Relaxed structures: Pm-3m AuZn(111) on Fm-3m Au(111)

3 cells of AuZn(111) on 7 of Au(111), with [11-2] along [2-31]; the film is strained by +0.0% and +0.0% in the plane and +0.3% along its normal. The learned potential PET-MAD placed the film on the substrate, for up to three pairs of terminations. DFT then relaxed up to 6 Å on each side of the interface, with the rest of the substrate held and the rest of the film rigid, and the same atoms of each slab alone.

The strained slab of Pm-3m AuZn(111) alone (21 Au and 21 Zn atoms), relaxed in r2SCAN+rVV10:
42
Lattice="-1.4537 7.5535 0 -5.8147 -5.0357 0 0 0 25.6" pbc="T T F"
Zn -4.721 -0.665 7.275
Zn -0.36 0.175 7.276
Zn -3.268 3.533 7.277
Au -4.224 -3.259 7.58
Au -2.77 0.938 7.572
Au -1.316 5.134 7.575
Zn -2.284 -1.559 8.108
Zn -5.191 1.796 8.109
Zn -0.831 2.636 8.11
Au -4.532 -1.554 9.81
Au -3.078 2.636 9.81
Au -1.624 6.834 9.81
Zn -2.587 0.111 10.472
Zn -5.496 3.471 10.466
Zn -1.136 4.308 10.47
Au -5.005 0.932 11.383
Au -0.642 1.77 11.383
Au -3.551 5.126 11.385
Zn -4.521 -1.567 12.349
Zn -3.067 2.63 12.349
Zn -1.613 6.826 12.349
Au -2.583 0.112 13.258
Au -5.49 3.469 13.258
Au -1.129 4.308 13.258
Zn -5.008 0.951 14.213
Zn -0.647 1.791 14.213
Zn -3.554 5.148 14.213
Au -4.525 -1.57 15.117
Au -3.071 2.626 15.117
Au -1.617 6.823 15.117
Zn -2.587 0.109 15.854
Zn -5.494 3.466 15.854
Zn -1.133 4.305 15.854
Au -5.003 0.947 17.026
Au -0.642 1.786 17.026
Au -3.549 5.143 17.026
Zn -4.517 -1.568 17.997
Zn -3.064 2.628 17.997
Zn -1.61 6.825 17.997
Au -2.579 0.109 18.403
Au -5.486 3.466 18.403
Au -1.125 4.305 18.403

The interface (56 Au and 21 Zn atoms), relaxed in r2SCAN+rVV10:
77
Lattice="-1.4537 7.5535 0 -5.8147 -5.0357 0 0 0 38.4" pbc="T T F"
Au -5.813 -3.36 7.659
Au -4.359 -0.842 7.659
Au -1.452 -0.842 7.659
Au -5.813 1.676 7.659
Au -2.906 1.676 7.659
Au -4.359 4.194 7.659
Au -1.452 4.194 7.659
Au -4.361 -2.522 10.087
Au -5.814 -0.004 10.087
Au -2.907 -0.004 10.087
Au -4.361 2.514 10.087
Au -1.454 2.514 10.087
Au -2.907 5.032 10.087
Au -1.453 7.55 10.087
Au -5.815 -1.679 12.458
Au -2.907 -1.679 12.458
Au -4.361 0.839 12.458
Au -1.454 0.839 12.458
Au -5.815 3.357 12.458
Au -2.907 3.357 12.458
Au -1.454 5.875 12.458
Au -5.806 -3.358 14.819
Au -1.417 -0.868 14.846
Au -4.379 -0.846 14.79
Au -5.805 1.703 14.793
Au -2.883 1.671 14.789
Au -4.337 4.245 14.844
Au -1.49 4.194 14.842
Au -2.964 -0.059 17.101
Au -5.846 0.09 17.107
Au -4.264 2.513 17.104
Au -4.372 -2.502 17.205
Au -7.245 2.536 17.209
Au -1.449 2.506 17.198
Au -2.908 5.049 17.635
Au -6.012 -1.347 19.433
Au -1.648 0.501 19.431
Au -5.429 3.359 19.434
Zn -3.39 -1.473 19.479
Zn -6.853 1.15 19.48
Zn -2.846 2.834 19.467
Au -4.361 0.835 20.725
Au -2.913 5.024 20.96
Au -5.816 -3.362 21.303
Zn -6.29 -0.733 21.899
Zn -2.061 -0.046 21.897
Zn -4.777 3.278 21.906
Au -3.905 -1.72 22.738
Au -6.832 1.701 22.733
Au -2.394 2.515 22.729
Zn -4.381 0.837 23.587
Zn -2.926 5.028 23.684
Zn -5.836 -3.362 23.85
Au -6.319 -0.843 24.549
Au -1.958 -0.004 24.549
Au -4.866 3.353 24.549
Zn -3.897 -1.682 25.458
Zn -6.804 1.675 25.458
Zn -2.443 2.514 25.458
Au -5.829 -3.359 26.428
Au -4.376 0.837 26.428
Au -2.922 5.033 26.428
Zn -6.315 -0.843 27.324
Zn -1.954 -0.003 27.324
Zn -4.861 3.354 27.324
Au -3.889 -1.683 28.042
Au -6.796 1.674 28.042
Au -2.435 2.513 28.042
Zn -5.834 -3.367 29.351
Zn -4.381 0.83 29.351
Zn -2.927 5.026 29.351
Au -6.318 -0.849 30.103
Au -1.957 -0.01 30.103
Au -4.864 3.347 30.103
Zn -3.897 -1.688 30.688
Zn -6.804 1.669 30.688
Zn -2.443 2.508 30.688

The strained slab of Pm-3m AuZn(111) alone (21 Au and 21 Zn atoms), relaxed in r2SCAN+rVV10:
42
Lattice="-1.4537 7.5535 0 -5.8147 -5.0357 0 0 0 25.6" pbc="T T F"
Au -6.317 -0.861 7.188
Au -1.957 -0.021 7.187
Au -4.864 3.336 7.187
Zn -3.893 -1.7 7.589
Zn -6.801 1.657 7.586
Zn -2.44 2.497 7.588
Au -5.831 -3.378 8.562
Au -4.377 0.819 8.562
Au -2.923 5.016 8.56
Zn -6.32 -0.849 9.721
Zn -1.961 -0.01 9.72
Zn -4.866 3.347 9.72
Au -3.894 -1.69 10.446
Au -6.803 1.67 10.444
Au -2.44 2.508 10.445
Zn -5.838 -3.363 11.38
Zn -4.385 0.833 11.378
Zn -2.929 5.029 11.379
Au -6.321 -0.845 12.299
Au -1.96 -0.006 12.299
Au -4.868 3.352 12.299
Zn -3.899 -1.684 13.208
Zn -6.806 1.673 13.208
Zn -2.445 2.512 13.208
Au -5.831 -3.361 14.178
Au -4.378 0.835 14.178
Au -2.924 5.032 14.178
Zn -6.317 -0.844 15.074
Zn -1.956 -0.005 15.074
Zn -4.863 3.352 15.074
Au -3.891 -1.685 15.793
Au -6.798 1.673 15.793
Au -2.437 2.512 15.793
Zn -5.836 -3.368 17.102
Zn -4.383 0.828 17.102
Zn -2.929 5.024 17.102
Au -6.32 -0.851 17.854
Au -1.959 -0.011 17.854
Au -4.866 3.346 17.854
Zn -3.898 -1.69 18.438
Zn -6.806 1.667 18.438
Zn -2.445 2.507 18.438
